Relaxed structures from a DFT study of pyrrole adsorbed on bare TiN(100)

They can include metastable forms and reference structures, such as a clean host or a free molecule. Learned potentials proposed many of the starting structures, and made any amorphous part.

A slab (C4H5N53Ti52), relaxed in r2SCAN+rVV10 with the first 52 atoms held:
114
Lattice="10.77 0 0 0 10.77 0 0 0 27" pbc="T T F"
N 0 0 5
Ti 2.071 0.414 5
N 4.142 0.828 5
Ti 6.213 1.243 5
N 8.285 1.657 5
Ti 10.356 2.071 5
N 1.657 2.485 5
Ti 3.728 2.9 5
N 5.799 3.314 5
Ti 7.87 3.728 5
N 9.941 4.142 5
Ti 1.243 4.557 5
N 3.314 4.971 5
Ti 5.385 5.385 5
N 7.456 5.799 5
Ti 9.527 6.213 5
N 0.828 6.628 5
Ti 2.9 7.042 5
N 4.971 7.456 5
Ti 7.042 7.87 5
N 9.113 8.285 5
Ti 0.414 8.699 5
N 2.485 9.113 5
Ti 4.557 9.527 5
N 6.628 9.941 5
Ti 8.699 10.356 5
Ti 0 0 7.112
N 2.071 0.414 7.112
Ti 4.142 0.828 7.112
N 6.213 1.243 7.112
Ti 8.285 1.657 7.112
N 10.356 2.071 7.112
Ti 1.657 2.485 7.112
N 3.728 2.9 7.112
Ti 5.799 3.314 7.112
N 7.87 3.728 7.112
Ti 9.941 4.142 7.112
N 1.243 4.557 7.112
Ti 3.314 4.971 7.112
N 5.385 5.385 7.112
Ti 7.456 5.799 7.112
N 9.527 6.213 7.112
Ti 0.828 6.628 7.112
N 2.9 7.042 7.112
Ti 4.971 7.456 7.112
N 7.042 7.87 7.112
Ti 9.113 8.285 7.112
N 0.414 8.699 7.112
Ti 2.485 9.113 7.112
N 4.557 9.527 7.112
Ti 6.628 9.941 7.112
N 8.699 10.356 7.112
Ti 2.07 0.413 9.218
N 4.142 0.829 9.239
Ti 6.213 1.244 9.221
N 8.284 1.657 9.24
Ti 10.355 2.071 9.225
N 1.657 2.485 9.234
Ti 3.728 2.906 9.228
N 5.797 3.314 9.241
Ti 7.867 3.729 9.22
N 9.941 4.142 9.234
Ti 1.247 4.563 9.214
N 3.313 4.971 9.243
Ti 5.376 5.383 9.227
N 7.455 5.799 9.24
Ti 9.534 6.215 9.228
N 0.829 6.628 9.243
Ti 2.894 7.034 9.229
N 4.97 7.455 9.239
Ti 7.045 7.869 9.22
N 9.114 8.284 9.241
Ti 0.416 8.692 9.229
N 2.485 9.111 9.239
Ti 4.556 9.525 9.22
N 6.628 9.941 9.239
Ti 8.701 10.356 9.222
N 0.001 10.768 9.241
Ti 0.002 -0.001 11.232
Ti 4.142 0.827 11.228
Ti 8.284 1.657 11.231
Ti 1.658 2.485 11.219
Ti 5.798 3.316 11.232
Ti 9.94 4.143 11.22
Ti 7.454 5.799 11.229
Ti 4.972 7.456 11.227
Ti 9.115 8.284 11.232
Ti 2.486 9.114 11.227
Ti 6.628 9.941 11.229
N 1.237 4.548 11.322
Ti 3.299 4.969 11.263
Ti 0.831 6.614 11.263
N 2.072 0.413 11.387
N 6.214 1.242 11.385
N 10.357 2.073 11.402
N 3.728 2.893 11.383
N 7.867 3.727 11.387
N 5.386 5.387 11.394
N 9.521 6.21 11.384
N 2.905 7.051 11.358
N 7.043 7.871 11.384
N 0.414 8.701 11.394
N 4.558 9.527 11.384
N 8.699 10.356 11.385
C 2.686 5.435 14.146
H 3.704 5.793 14.113
C 1.498 6.224 14.147
H 1.435 7.302 14.114
H 2.884 3.213 14.317
C 2.3 4.118 14.275
C 0.434 5.359 14.278
H 10.144 5.547 14.321
H 0.379 3.252 14.376
N 0.936 4.09 14.371

A slab (C4H5N53Ti52), relaxed in r2SCAN+rVV10 with the first 52 atoms held:
114
Lattice="10.77 0 0 0 10.77 0 0 0 27" pbc="T T F"
N 0 0 5
Ti 2.071 0.414 5
N 4.142 0.828 5
Ti 6.213 1.243 5
N 8.285 1.657 5
Ti 10.356 2.071 5
N 1.657 2.485 5
Ti 3.728 2.9 5
N 5.799 3.314 5
Ti 7.87 3.728 5
N 9.941 4.142 5
Ti 1.243 4.557 5
N 3.314 4.971 5
Ti 5.385 5.385 5
N 7.456 5.799 5
Ti 9.527 6.213 5
N 0.828 6.628 5
Ti 2.9 7.042 5
N 4.971 7.456 5
Ti 7.042 7.87 5
N 9.113 8.285 5
Ti 0.414 8.699 5
N 2.485 9.113 5
Ti 4.557 9.527 5
N 6.628 9.941 5
Ti 8.699 10.356 5
Ti 0 0 7.112
N 2.071 0.414 7.112
Ti 4.142 0.828 7.112
N 6.213 1.243 7.112
Ti 8.285 1.657 7.112
N 10.356 2.071 7.112
Ti 1.657 2.485 7.112
N 3.728 2.9 7.112
Ti 5.799 3.314 7.112
N 7.87 3.728 7.112
Ti 9.941 4.142 7.112
N 1.243 4.557 7.112
Ti 3.314 4.971 7.112
N 5.385 5.385 7.112
Ti 7.456 5.799 7.112
N 9.527 6.213 7.112
Ti 0.828 6.628 7.112
N 2.9 7.042 7.112
Ti 4.971 7.456 7.112
N 7.042 7.87 7.112
Ti 9.113 8.285 7.112
N 0.414 8.699 7.112
Ti 2.485 9.113 7.112
N 4.557 9.527 7.112
Ti 6.628 9.941 7.112
N 8.699 10.356 7.112
N 0 0 9.242
Ti 2.07 0.414 9.219
N 4.141 0.829 9.239
Ti 6.213 1.245 9.222
N 8.285 1.659 9.241
Ti 10.355 2.075 9.226
N 1.657 2.485 9.238
Ti 3.727 2.902 9.225
N 5.799 3.315 9.241
Ti 7.872 3.729 9.225
N 9.941 4.143 9.241
Ti 1.241 4.56 9.212
N 3.313 4.971 9.239
Ti 5.381 5.383 9.222
N 7.457 5.799 9.24
Ti 9.533 6.211 9.228
N 0.828 6.628 9.232
Ti 2.894 7.039 9.228
N 4.97 7.455 9.239
Ti 7.044 7.87 9.22
N 9.114 8.285 9.24
Ti 0.416 8.693 9.231
N 2.485 9.112 9.24
Ti 4.555 9.527 9.221
N 6.628 9.942 9.239
Ti 8.7 10.359 9.22
Ti 0.001 0.002 11.233
Ti 4.141 0.83 11.23
Ti 8.284 1.66 11.232
Ti 1.657 2.486 11.229
Ti 5.798 3.317 11.232
Ti 9.952 4.142 11.245
Ti 3.304 4.967 11.24
Ti 7.453 5.798 11.227
Ti 0.83 6.613 11.244
Ti 4.974 7.456 11.228
Ti 9.111 8.288 11.228
Ti 2.486 9.116 11.229
Ti 6.626 9.943 11.229
N 1.242 4.552 11.319
N 2.072 0.413 11.385
N 6.213 1.244 11.384
N 10.357 2.069 11.387
N 3.727 2.898 11.386
N 7.868 3.729 11.391
N 5.385 5.387 11.39
N 9.521 6.218 11.368
N 2.903 7.046 11.376
N 7.041 7.872 11.385
N 0.413 8.7 11.409
N 4.557 9.528 11.385
N 8.697 10.357 11.385
H 0.771 7.254 13.907
N 0.907 6.254 13.958
H 9.631 5.639 14.084
H 3.041 6.206 14.124
C 10.663 5.343 14.174
C 2.123 5.645 14.196
C 0.47 4.14 14.494
C 1.88 4.332 14.509
H 10.708 3.222 14.692
H 2.633 3.587 14.717

A slab (C4H5N53Ti52), relaxed in r2SCAN+rVV10 with the first 52 atoms held:
114
Lattice="10.77 0 0 0 10.77 0 0 0 27" pbc="T T F"
N 0 0 5
Ti 2.071 0.414 5
N 4.142 0.828 5
Ti 6.213 1.243 5
N 8.285 1.657 5
Ti 10.356 2.071 5
N 1.657 2.485 5
Ti 3.728 2.9 5
N 5.799 3.314 5
Ti 7.87 3.728 5
N 9.941 4.142 5
Ti 1.243 4.557 5
N 3.314 4.971 5
Ti 5.385 5.385 5
N 7.456 5.799 5
Ti 9.527 6.213 5
N 0.828 6.628 5
Ti 2.9 7.042 5
N 4.971 7.456 5
Ti 7.042 7.87 5
N 9.113 8.285 5
Ti 0.414 8.699 5
N 2.485 9.113 5
Ti 4.557 9.527 5
N 6.628 9.941 5
Ti 8.699 10.356 5
Ti 0 0 7.112
N 2.071 0.414 7.112
Ti 4.142 0.828 7.112
N 6.213 1.243 7.112
Ti 8.285 1.657 7.112
N 10.356 2.071 7.112
Ti 1.657 2.485 7.112
N 3.728 2.9 7.112
Ti 5.799 3.314 7.112
N 7.87 3.728 7.112
Ti 9.941 4.142 7.112
N 1.243 4.557 7.112
Ti 3.314 4.971 7.112
N 5.385 5.385 7.112
Ti 7.456 5.799 7.112
N 9.527 6.213 7.112
Ti 0.828 6.628 7.112
N 2.9 7.042 7.112
Ti 4.971 7.456 7.112
N 7.042 7.87 7.112
Ti 9.113 8.285 7.112
N 0.414 8.699 7.112
Ti 2.485 9.113 7.112
N 4.557 9.527 7.112
Ti 6.628 9.941 7.112
N 8.699 10.356 7.112
N 0 0 9.24
Ti 2.068 0.413 9.226
N 4.141 0.828 9.239
Ti 6.214 1.241 9.221
N 8.286 1.656 9.239
Ti 10.358 2.068 9.223
N 1.656 2.485 9.241
Ti 3.725 2.899 9.222
N 5.799 3.314 9.239
Ti 7.871 3.73 9.22
N 9.942 4.143 9.24
Ti 1.242 4.558 9.224
N 3.312 4.971 9.241
Ti 5.382 5.386 9.221
N 7.456 5.8 9.24
Ti 9.53 6.219 9.228
N 0.829 6.627 9.239
Ti 2.896 7.041 9.226
N 4.971 7.457 9.242
Ti 7.047 7.872 9.23
N 9.113 8.284 9.232
Ti 0.412 8.698 9.211
N 2.486 9.113 9.238
Ti 4.557 9.526 9.219
N 6.629 9.941 9.24
Ti 8.702 10.351 9.228
Ti 4.141 0.827 11.23
Ti 8.285 1.66 11.227
Ti 1.654 2.484 11.232
Ti 5.798 3.313 11.229
Ti 9.943 4.14 11.228
Ti 3.311 4.971 11.232
Ti 7.453 5.797 11.229
Ti 0.83 6.639 11.242
Ti 4.969 7.457 11.233
Ti 9.128 8.286 11.242
Ti 2.484 9.114 11.229
Ti 6.625 9.942 11.229
Ti 0.003 10.76 11.243
N 0.419 8.701 11.316
N 2.073 0.414 11.386
N 6.213 1.243 11.385
N 10.354 2.072 11.39
N 3.728 2.899 11.385
N 7.869 3.728 11.385
N 1.242 4.555 11.391
N 5.384 5.384 11.385
N 9.525 6.209 11.375
N 2.902 7.044 11.387
N 7.042 7.869 11.409
N 4.558 9.528 11.385
N 8.694 10.359 11.372
H 8.578 8.031 13.93
N 9.55 8.303 13.971
H 10.442 6.361 14.106
H 9.307 10.424 14.114
C 10.595 7.426 14.177
C 9.988 9.593 14.187
C 0.942 8.167 14.475
C 0.559 9.538 14.479
H 1.927 7.769 14.661
H 1.195 10.388 14.67

A slab (C4H5N53Ti52), relaxed in r2SCAN+rVV10 with the first 52 atoms held:
114
Lattice="10.77 0 0 0 10.77 0 0 0 27" pbc="T T F"
N 0 0 5
Ti 2.071 0.414 5
N 4.142 0.828 5
Ti 6.213 1.243 5
N 8.285 1.657 5
Ti 10.356 2.071 5
N 1.657 2.485 5
Ti 3.728 2.9 5
N 5.799 3.314 5
Ti 7.87 3.728 5
N 9.941 4.142 5
Ti 1.243 4.557 5
N 3.314 4.971 5
Ti 5.385 5.385 5
N 7.456 5.799 5
Ti 9.527 6.213 5
N 0.828 6.628 5
Ti 2.9 7.042 5
N 4.971 7.456 5
Ti 7.042 7.87 5
N 9.113 8.285 5
Ti 0.414 8.699 5
N 2.485 9.113 5
Ti 4.557 9.527 5
N 6.628 9.941 5
Ti 8.699 10.356 5
Ti 0 0 7.112
N 2.071 0.414 7.112
Ti 4.142 0.828 7.112
N 6.213 1.243 7.112
Ti 8.285 1.657 7.112
N 10.356 2.071 7.112
Ti 1.657 2.485 7.112
N 3.728 2.9 7.112
Ti 5.799 3.314 7.112
N 7.87 3.728 7.112
Ti 9.941 4.142 7.112
N 1.243 4.557 7.112
Ti 3.314 4.971 7.112
N 5.385 5.385 7.112
Ti 7.456 5.799 7.112
N 9.527 6.213 7.112
Ti 0.828 6.628 7.112
N 2.9 7.042 7.112
Ti 4.971 7.456 7.112
N 7.042 7.87 7.112
Ti 9.113 8.285 7.112
N 0.414 8.699 7.112
Ti 2.485 9.113 7.112
N 4.557 9.527 7.112
Ti 6.628 9.941 7.112
N 8.699 10.356 7.112
N 0.001 0 9.24
Ti 2.072 0.417 9.22
N 4.143 0.829 9.24
Ti 6.213 1.239 9.219
N 8.284 1.656 9.239
Ti 10.357 2.071 9.222
N 1.658 2.487 9.241
Ti 3.727 2.908 9.227
N 5.798 3.314 9.238
Ti 7.869 3.728 9.219
N 9.943 4.143 9.239
Ti 1.25 4.556 9.228
N 3.314 4.971 9.243
Ti 5.377 5.391 9.229
N 7.454 5.799 9.239
Ti 9.526 6.214 9.217
N 0.829 6.628 9.234
Ti 2.906 7.038 9.215
N 4.971 7.456 9.243
Ti 7.035 7.869 9.229
N 9.112 8.284 9.241
Ti 0.415 8.7 9.224
N 2.486 9.114 9.235
Ti 4.559 9.52 9.228
N 6.628 9.94 9.241
Ti 8.699 10.354 9.222
Ti 0.001 0 11.231
Ti 4.143 0.83 11.229
Ti 8.284 1.657 11.229
Ti 1.66 2.487 11.232
Ti 5.801 3.311 11.225
Ti 9.94 4.142 11.228
Ti 7.458 5.798 11.226
Ti 0.828 6.626 11.219
Ti 9.113 8.283 11.231
Ti 2.486 9.114 11.221
Ti 6.628 9.94 11.232
Ti 3.315 4.984 11.262
N 2.891 7.046 11.326
Ti 4.957 7.453 11.266
N 2.071 0.417 11.388
N 6.215 1.242 11.384
N 10.356 2.07 11.385
N 3.731 2.899 11.393
N 7.871 3.727 11.384
N 1.237 4.557 11.385
N 5.396 5.378 11.353
N 9.527 6.212 11.387
N 7.045 7.87 11.393
N 0.416 8.697 11.401
N 4.554 9.533 11.384
N 8.7 10.355 11.385
H 4.388 4.627 14.1
C 3.95 5.612 14.14
C 4.642 6.859 14.117
H 5.711 7.01 14.068
C 2.61 5.891 14.291
C 3.696 7.851 14.26
H 3.8 8.924 14.294
H 1.755 5.238 14.352
N 2.474 7.251 14.381
H 1.595 7.742 14.4

A slab (C4H5N53Ti52), relaxed in r2SCAN+rVV10 with the first 52 atoms held:
114
Lattice="10.77 0 0 0 10.77 0 0 0 27" pbc="T T F"
N 0 0 5
Ti 2.071 0.414 5
N 4.142 0.828 5
Ti 6.213 1.243 5
N 8.285 1.657 5
Ti 10.356 2.071 5
N 1.657 2.485 5
Ti 3.728 2.9 5
N 5.799 3.314 5
Ti 7.87 3.728 5
N 9.941 4.142 5
Ti 1.243 4.557 5
N 3.314 4.971 5
Ti 5.385 5.385 5
N 7.456 5.799 5
Ti 9.527 6.213 5
N 0.828 6.628 5
Ti 2.9 7.042 5
N 4.971 7.456 5
Ti 7.042 7.87 5
N 9.113 8.285 5
Ti 0.414 8.699 5
N 2.485 9.113 5
Ti 4.557 9.527 5
N 6.628 9.941 5
Ti 8.699 10.356 5
Ti 0 0 7.112
N 2.071 0.414 7.112
Ti 4.142 0.828 7.112
N 6.213 1.243 7.112
Ti 8.285 1.657 7.112
N 10.356 2.071 7.112
Ti 1.657 2.485 7.112
N 3.728 2.9 7.112
Ti 5.799 3.314 7.112
N 7.87 3.728 7.112
Ti 9.941 4.142 7.112
N 1.243 4.557 7.112
Ti 3.314 4.971 7.112
N 5.385 5.385 7.112
Ti 7.456 5.799 7.112
N 9.527 6.213 7.112
Ti 0.828 6.628 7.112
N 2.9 7.042 7.112
Ti 4.971 7.456 7.112
N 7.042 7.87 7.112
Ti 9.113 8.285 7.112
N 0.414 8.699 7.112
Ti 2.485 9.113 7.112
N 4.557 9.527 7.112
Ti 6.628 9.941 7.112
N 8.699 10.356 7.112
N 0 0 9.232
Ti 2.066 0.413 9.23
N 4.142 0.828 9.241
Ti 6.216 1.243 9.226
N 8.284 1.657 9.24
Ti 10.354 2.065 9.228
N 1.657 2.484 9.241
Ti 3.73 2.898 9.221
N 5.801 3.314 9.241
Ti 7.871 3.727 9.224
N 9.941 4.141 9.24
Ti 1.242 4.554 9.22
N 3.314 4.97 9.239
Ti 5.388 5.385 9.222
N 7.457 5.799 9.241
Ti 9.525 6.217 9.223
N 0.828 6.628 9.239
Ti 2.899 7.043 9.221
N 4.972 7.457 9.24
Ti 7.045 7.871 9.226
N 9.113 8.285 9.24
Ti 0.41 8.703 9.228
N 2.484 9.113 9.24
Ti 4.556 9.528 9.219
N 6.627 9.941 9.238
Ti 8.701 10.355 9.211
Ti 4.144 0.827 11.233
Ti 8.284 1.646 11.241
Ti 1.659 2.486 11.229
Ti 5.802 3.314 11.232
Ti 9.94 4.144 11.229
Ti 3.315 4.971 11.229
Ti 7.459 5.8 11.233
Ti 0.828 6.624 11.227
Ti 4.972 7.457 11.23
Ti 9.109 8.295 11.244
Ti 2.488 9.112 11.228
Ti 6.629 9.941 11.229
Ti 10.755 10.767 11.241
N 8.694 10.355 11.315
N 2.072 0.414 11.408
N 6.212 1.241 11.387
N 10.358 2.075 11.377
N 3.729 2.9 11.385
N 7.87 3.729 11.39
N 1.244 4.556 11.385
N 5.385 5.385 11.385
N 9.529 6.212 11.391
N 2.9 7.041 11.385
N 7.04 7.871 11.385
N 0.419 8.696 11.372
N 4.555 9.526 11.386
H 0.563 0.058 13.942
N 10.343 10.629 13.977
H 9.598 1.858 14.141
H 10.427 8.493 14.085
C 9.367 0.807 14.199
C 9.808 9.371 14.165
C 8.196 0.147 14.479
C 8.475 9.522 14.458
H 7.777 8.718 14.631
H 7.242 0.614 14.67

A slab (C4H5N53Ti52), relaxed in rev-vdW-DF2 with the first 52 atoms held:
114
Lattice="10.7851 0 0 0 10.7851 0 0 0 27.0378" pbc="T T F"
N 0 0 5.007
Ti 2.074 0.415 5.007
N 4.148 0.829 5.007
Ti 6.222 1.245 5.007
N 8.297 1.659 5.007
Ti 10.37 2.074 5.007
N 1.659 2.489 5.007
Ti 3.733 2.904 5.007
N 5.807 3.319 5.007
Ti 7.881 3.733 5.007
N 9.955 4.148 5.007
Ti 1.245 4.563 5.007
N 3.319 4.978 5.007
Ti 5.393 5.393 5.007
N 7.466 5.807 5.007
Ti 9.54 6.222 5.007
N 0.829 6.637 5.007
Ti 2.904 7.052 5.007
N 4.978 7.466 5.007
Ti 7.052 7.881 5.007
N 9.126 8.297 5.007
Ti 0.415 8.711 5.007
N 2.489 9.126 5.007
Ti 4.563 9.54 5.007
N 6.637 9.955 5.007
Ti 8.711 10.37 5.007
Ti 0 0 7.122
N 2.074 0.415 7.122
Ti 4.148 0.829 7.122
N 6.222 1.245 7.122
Ti 8.297 1.659 7.122
N 10.37 2.074 7.122
Ti 1.659 2.489 7.122
N 3.733 2.904 7.122
Ti 5.807 3.319 7.122
N 7.881 3.733 7.122
Ti 9.955 4.148 7.122
N 1.245 4.563 7.122
Ti 3.319 4.978 7.122
N 5.393 5.393 7.122
Ti 7.466 5.807 7.122
N 9.54 6.222 7.122
Ti 0.829 6.637 7.122
N 2.904 7.052 7.122
Ti 4.978 7.466 7.122
N 7.052 7.881 7.122
Ti 9.126 8.297 7.122
N 0.415 8.711 7.122
Ti 2.489 9.126 7.122
N 4.563 9.54 7.122
Ti 6.637 9.955 7.122
N 8.711 10.37 7.122
Ti 2.074 0.414 9.227
Ti 6.222 1.246 9.23
Ti 10.37 2.074 9.233
N 1.659 2.489 9.247
Ti 3.733 2.911 9.237
Ti 7.878 3.734 9.229
N 9.955 4.148 9.247
Ti 1.249 4.569 9.226
Ti 5.384 5.391 9.236
Ti 9.547 6.224 9.236
Ti 2.898 7.044 9.238
Ti 7.055 7.88 9.229
Ti 0.416 8.705 9.238
Ti 4.563 9.539 9.228
Ti 8.713 10.37 9.231
N 4.148 0.831 9.252
N 8.296 1.66 9.253
N 5.806 3.319 9.255
N 3.318 4.978 9.255
N 7.466 5.808 9.254
N 0.83 6.637 9.255
N 4.977 7.466 9.252
N 9.127 8.296 9.255
N 2.489 9.124 9.252
N 6.638 9.955 9.252
N 0.001 10.784 9.254
Ti 0.002 0 11.247
Ti 4.149 0.828 11.243
Ti 8.296 1.66 11.246
Ti 1.66 2.488 11.234
Ti 5.807 3.321 11.247
Ti 9.954 4.148 11.234
Ti 7.465 5.808 11.244
Ti 4.98 7.468 11.24
Ti 9.127 8.296 11.247
Ti 2.49 9.128 11.24
Ti 6.637 9.955 11.244
N 1.239 4.555 11.345
Ti 3.305 4.977 11.276
Ti 0.833 6.625 11.275
N 2.075 0.414 11.401
N 6.223 1.244 11.399
N 10.371 2.076 11.414
N 3.733 2.898 11.398
N 7.879 3.733 11.401
N 5.393 5.395 11.407
N 9.536 6.219 11.399
N 2.91 7.062 11.369
N 7.053 7.883 11.398
N 0.416 8.713 11.407
N 4.564 9.541 11.398
N 8.711 10.371 11.399
H 3.76 5.848 14.116
H 1.49 7.377 14.125
C 2.734 5.493 14.161
C 1.547 6.292 14.167
C 2.341 4.174 14.311
C 0.474 5.432 14.32
H 0.404 3.313 14.446
H 2.924 3.26 14.357
N 0.972 4.155 14.422
H 10.193 5.629 14.374

A slab (C4H5N53Ti52), relaxed in vdW-DF2 with the first 52 atoms held:
114
Lattice="11.0371 0 0 0 11.0371 0 0 0 27.6696" pbc="T T F"
N 0 0 5.124
Ti 2.122 0.424 5.124
N 4.245 0.849 5.124
Ti 6.367 1.274 5.124
N 8.491 1.698 5.124
Ti 10.613 2.122 5.124
N 1.698 2.547 5.124
Ti 3.821 2.972 5.124
N 5.943 3.396 5.124
Ti 8.065 3.821 5.124
N 10.188 4.245 5.124
Ti 1.274 4.67 5.124
N 3.396 5.094 5.124
Ti 5.519 5.519 5.124
N 7.641 5.943 5.124
Ti 9.763 6.367 5.124
N 0.849 6.792 5.124
Ti 2.972 7.217 5.124
N 5.094 7.641 5.124
Ti 7.217 8.065 5.124
N 9.339 8.491 5.124
Ti 0.424 8.915 5.124
N 2.547 9.339 5.124
Ti 4.67 9.763 5.124
N 6.792 10.188 5.124
Ti 8.915 10.613 5.124
Ti 0 0 7.288
N 2.122 0.424 7.288
Ti 4.245 0.849 7.288
N 6.367 1.274 7.288
Ti 8.491 1.698 7.288
N 10.613 2.122 7.288
Ti 1.698 2.547 7.288
N 3.821 2.972 7.288
Ti 5.943 3.396 7.288
N 8.065 3.821 7.288
Ti 10.188 4.245 7.288
N 1.274 4.67 7.288
Ti 3.396 5.094 7.288
N 5.519 5.519 7.288
Ti 7.641 5.943 7.288
N 9.763 6.367 7.288
Ti 0.849 6.792 7.288
N 2.972 7.217 7.288
Ti 5.094 7.641 7.288
N 7.217 8.065 7.288
Ti 9.339 8.491 7.288
N 0.424 8.915 7.288
Ti 2.547 9.339 7.288
N 4.67 9.763 7.288
Ti 6.792 10.188 7.288
N 8.915 10.613 7.288
Ti 2.122 0.425 9.445
Ti 6.368 1.274 9.449
Ti 10.612 2.123 9.45
Ti 8.062 3.821 9.447
Ti 1.279 4.675 9.449
Ti 7.22 8.065 9.447
Ti 4.67 9.762 9.447
Ti 8.916 10.613 9.449
N 0.001 -0.001 9.482
N 4.245 0.85 9.48
N 8.49 1.698 9.481
N 1.698 2.547 9.475
Ti 3.82 2.979 9.455
N 5.942 3.397 9.481
N 10.187 4.245 9.476
N 3.396 5.094 9.479
Ti 5.51 5.517 9.456
N 7.641 5.943 9.483
Ti 9.77 6.37 9.453
N 0.849 6.793 9.478
Ti 2.968 7.209 9.457
N 5.094 7.64 9.48
N 9.34 8.49 9.481
Ti 0.425 8.91 9.454
N 2.547 9.338 9.479
N 6.793 10.188 9.48
Ti 0.002 0 11.518
Ti 4.245 0.848 11.514
Ti 8.49 1.698 11.517
Ti 1.698 2.546 11.507
Ti 5.944 3.397 11.517
Ti 10.186 4.245 11.506
Ti 3.387 5.092 11.54
Ti 7.64 5.943 11.517
Ti 0.853 6.786 11.532
Ti 5.096 7.642 11.512
Ti 9.34 8.49 11.517
Ti 2.548 9.342 11.512
Ti 6.792 10.188 11.515
N 1.268 4.666 11.617
N 2.975 7.224 11.632
N 2.123 0.424 11.656
N 6.368 1.273 11.654
N 10.613 2.125 11.665
N 3.82 2.967 11.652
N 8.064 3.82 11.656
N 5.521 5.52 11.661
N 9.761 6.365 11.657
N 7.217 8.066 11.654
N 0.425 8.917 11.66
N 4.671 9.764 11.654
N 8.915 10.613 11.654
H 4.017 5.528 14.592
C 2.951 5.377 14.668
C 1.942 6.394 14.73
H 2.098 7.459 14.682
H 2.705 3.15 14.815
C 2.313 4.153 14.802
N 0.961 4.397 14.945
C 0.721 5.762 14.889
H 0.248 3.685 14.995
H 10.761 6.157 14.977
